Relaxed structures from a DFT study of an adlayer of atomic P on Si-terminated IrSi(011) (axes b < a < c)

They can include metastable forms and reference structures, such as a clean host or a free molecule. Learned potentials proposed many of the starting structures, and made any amorphous part.

A slab (Ir48P24Si48), relaxed in rev-vdW-DF2 with the first 48 atoms held:
120
Lattice="13.176 0 0 -5.5698 11.9409 0 0 0 22.5" pbc="T T F"
Si 6.923 2.416 6
Si -0.296 2.818 6
Si 2.237 5.401 6
Si 8.194 5.803 6
Si -2.449 8.386 6
Si 3.507 8.788 6
Si 6.04 11.371 6
Si -1.179 11.774 6
Ir 0.398 0.6 6.788
Ir 4.62 2.107 6.788
Ir 8.888 3.585 6.788
Ir -0.066 5.092 6.788
Ir 4.201 6.571 6.788
Ir 8.423 8.078 6.788
Ir -0.485 9.556 6.788
Ir 3.737 11.063 6.788
Ir 6.696 0.194 7.05
Ir 10.963 1.672 7.05
Ir 2.009 3.179 7.05
Ir 6.277 4.657 7.05
Ir -2.677 6.164 7.05
Ir 1.59 7.643 7.05
Ir 5.812 9.15 7.05
Ir -3.096 10.628 7.05
Si 2.703 0.961 7.837
Si 8.66 1.364 7.837
Si 11.193 3.947 7.837
Si 3.973 4.349 7.837
Si 6.506 6.932 7.837
Si -0.713 7.334 7.837
Si 1.82 9.917 7.837
Si 7.777 10.319 7.837
Si 12.434 0.724 8.916
Si 5.215 1.126 8.916
Si 7.747 3.709 8.916
Si 0.528 4.111 8.916
Si 3.061 6.694 8.916
Si 9.018 7.096 8.916
Si -1.625 9.68 8.916
Si 4.331 10.082 8.916
Ir 10.131 0.415 9.704
Ir 1.222 1.894 9.704
Ir 5.444 3.401 9.704
Ir 9.712 4.879 9.704
Ir 0.758 6.386 9.704
Ir 5.025 7.864 9.704
Ir -3.929 9.371 9.704
Ir 0.339 10.849 9.704
Ir 7.514 1.512 9.98
Ir -1.366 2.967 9.988
Ir 2.835 4.487 10.005
Ir 7.118 5.953 10.001
Ir -1.859 7.482 9.98
Ir 2.437 8.937 9.988
Ir 6.638 10.457 10.005
Ir -2.255 11.924 10.001
Si -1.212 5.278 10.633
Si 2.591 11.249 10.633
Si 3.486 2.279 10.68
Si 9.518 2.646 10.659
Si 4.849 5.613 10.686
Si 7.289 8.25 10.68
Si 0.145 8.616 10.659
Si -4.524 11.583 10.686
Si 0.058 1.883 11.835
Si 5.954 2.336 11.831
Si 8.505 4.895 11.838
Si 1.297 5.278 11.81
Si 3.861 7.853 11.836
Si -3.419 8.306 11.831
Si -0.868 10.866 11.838
Si 5.1 11.248 11.81
Ir 10.902 1.601 12.581
Ir -0.679 4.06 12.632
Ir -2.718 6.079 12.65
Ir 1.529 7.572 12.581
Ir 3.124 10.03 12.632
Ir 6.655 0.108 12.651
Ir 4.029 1.109 12.704
Ir 8.238 2.622 12.706
Ir 1.964 3.084 12.688
Ir 6.213 4.578 12.666
Ir 3.545 5.601 12.713
Ir 7.832 7.079 12.704
Ir -1.135 8.592 12.706
Ir 5.768 9.054 12.689
Ir -3.16 10.548 12.667
Ir 7.348 11.572 12.713
Si 8.943 0.42 13.387
Si -0.43 6.391 13.387
Si 1.768 0.801 13.542
Si 4.245 3.425 13.533
Si 10.227 3.806 13.524
Si 5.571 6.771 13.542
Si 8.048 9.396 13.533
Si 0.855 9.777 13.524
P 11.079 1.362 14.884
P 1.706 7.332 14.884
P 6.564 0.585 14.988
P -0.377 4.064 14.955
P 6.448 4.226 15.036
P -2.808 6.555 14.988
P 3.427 10.035 14.955
P -2.924 10.197 15.036
P 4.46 1.104 15.085
P 7.791 2.507 15.091
P 1.621 3.16 15.057
P 3.361 5.92 15.113
P 8.263 7.074 15.085
P -1.582 8.477 15.092
P 5.425 9.13 15.058
P 7.165 11.89 15.113
P 9.22 0.258 15.697
P -0.154 6.228 15.697
P 1.412 1.038 15.801
P 4.552 3.251 15.808
P 10.775 3.427 15.814
P 5.215 7.007 15.801
P 8.355 9.221 15.808
P 1.403 9.397 15.814

A slab (Ir48P26Si48), relaxed in rev-vdW-DF2 with the first 48 atoms held:
122
Lattice="13.176 0 0 -5.5698 11.9409 0 0 0 22.5" pbc="T T F"
Si 6.923 2.416 6
Si -0.296 2.818 6
Si 2.237 5.401 6
Si 8.194 5.803 6
Si -2.449 8.386 6
Si 3.507 8.788 6
Si 6.04 11.371 6
Si -1.179 11.774 6
Ir 0.398 0.6 6.788
Ir 4.62 2.107 6.788
Ir 8.888 3.585 6.788
Ir -0.066 5.092 6.788
Ir 4.201 6.571 6.788
Ir 8.423 8.078 6.788
Ir -0.485 9.556 6.788
Ir 3.737 11.063 6.788
Ir 6.696 0.194 7.05
Ir 10.963 1.672 7.05
Ir 2.009 3.179 7.05
Ir 6.277 4.657 7.05
Ir -2.677 6.164 7.05
Ir 1.59 7.643 7.05
Ir 5.812 9.15 7.05
Ir -3.096 10.628 7.05
Si 2.703 0.961 7.837
Si 8.66 1.364 7.837
Si 11.193 3.947 7.837
Si 3.973 4.349 7.837
Si 6.506 6.932 7.837
Si -0.713 7.334 7.837
Si 1.82 9.917 7.837
Si 7.777 10.319 7.837
Si 12.434 0.724 8.916
Si 5.215 1.126 8.916
Si 7.747 3.709 8.916
Si 0.528 4.111 8.916
Si 3.061 6.694 8.916
Si 9.018 7.096 8.916
Si -1.625 9.68 8.916
Si 4.331 10.082 8.916
Ir 10.131 0.415 9.704
Ir 1.222 1.894 9.704
Ir 5.444 3.401 9.704
Ir 9.712 4.879 9.704
Ir 0.758 6.386 9.704
Ir 5.025 7.864 9.704
Ir -3.929 9.371 9.704
Ir 0.339 10.849 9.704
Ir 11.784 2.953 9.937
Ir 7.52 1.526 9.984
Ir 2.828 4.503 10.003
Ir 7.107 5.946 9.993
Ir -1.847 7.461 10.01
Ir 2.45 8.955 9.997
Ir 6.636 10.461 9.999
Ir -2.254 11.935 10.002
Si 3.514 2.315 10.644
Si 0.172 8.611 10.623
Si -4.534 11.604 10.648
Si 9.525 2.652 10.672
Si 4.854 5.596 10.739
Si 7.275 8.246 10.695
Si 2.619 11.249 10.679
Si -1.164 5.191 10.845
Si 0.006 2.064 11.794
Si 8.506 4.928 11.818
Si -3.392 8.33 11.801
Si -0.822 10.954 11.787
Si 5.1 11.29 11.82
Si 6.038 2.596 11.895
Si 1.32 5.364 11.855
Si 3.914 7.911 11.856
Ir 6.688 0.282 12.604
Ir 10.973 1.707 12.615
Ir 1.981 3.115 12.62
Ir 1.586 7.672 12.614
Ir 4.009 1.167 12.676
Ir -2.588 6.202 12.677
Ir 7.797 7.004 12.725
Ir -1.084 8.684 12.668
Ir 5.834 9.088 12.73
Ir -3.114 10.597 12.723
Ir 7.352 11.591 12.665
Ir 8.351 2.7 12.766
Ir 3.616 5.588 12.821
Ir 3.142 10.136 12.768
Si 1.702 0.843 13.387
Ir -0.496 4.253 13.392
Si 9.001 0.441 13.474
Si 10.253 4.021 13.539
Si 8.113 9.416 13.478
Si 0.819 9.969 13.46
Si -0.298 6.583 13.628
Si 5.493 6.81 13.649
Si 4.249 3.402 13.717
Ir 6.352 4.439 13.704
P 6.288 0.57 14.862
P 11.187 1.424 14.877
P 1.677 3 14.902
P 1.922 7.741 14.895
P -1.609 8.694 14.945
P 4.102 0.733 14.98
P -2.752 6.688 15.029
P 8.264 7.111 14.988
P 7.087 11.786 15.032
P 8.493 2.589 15.129
P 5.837 9.257 15.129
P -2.756 10.715 15.112
P 2.907 5.776 15.169
P 2.973 9.714 15.219
P 0.821 4.906 15.482
P 6.418 2.966 15.581
P -1.312 3.372 15.664
P 9.331 0.65 15.817
P 1.245 0.986 15.759
P 9.775 4.254 15.825
P 6.856 5.612 15.826
P 7.998 9.142 15.796
P 0.856 10.415 15.761
P 5.196 7.223 15.888
P 3.666 2.768 15.953
P -0.056 7.421 15.983
